Relaxed crystal structures

LiGe3SbSe5 (R3m), relaxed in r2SCAN+rVV10:
{"group": "R3m", "cell": {"a": 3.965, "c": 50.196}, "sites": [["Li", "3a", 0, 0, 0], ["Ge", "3a", 0, 0, 0.196], ["Ge", "3a", 0, 0, 0.3953], ["Ge", "3a", 0, 0, 0.7954], ["Sb", "3a", 0, 0, 0.6021], ["Se", "3a", 0, 0, 0.1017], ["Se", "3a", 0, 0, 0.3039], ["Se", "3a", 0, 0, 0.502], ["Se", "3a", 0, 0, 0.7013], ["Se", "3a", 0, 0, 0.9019]]}
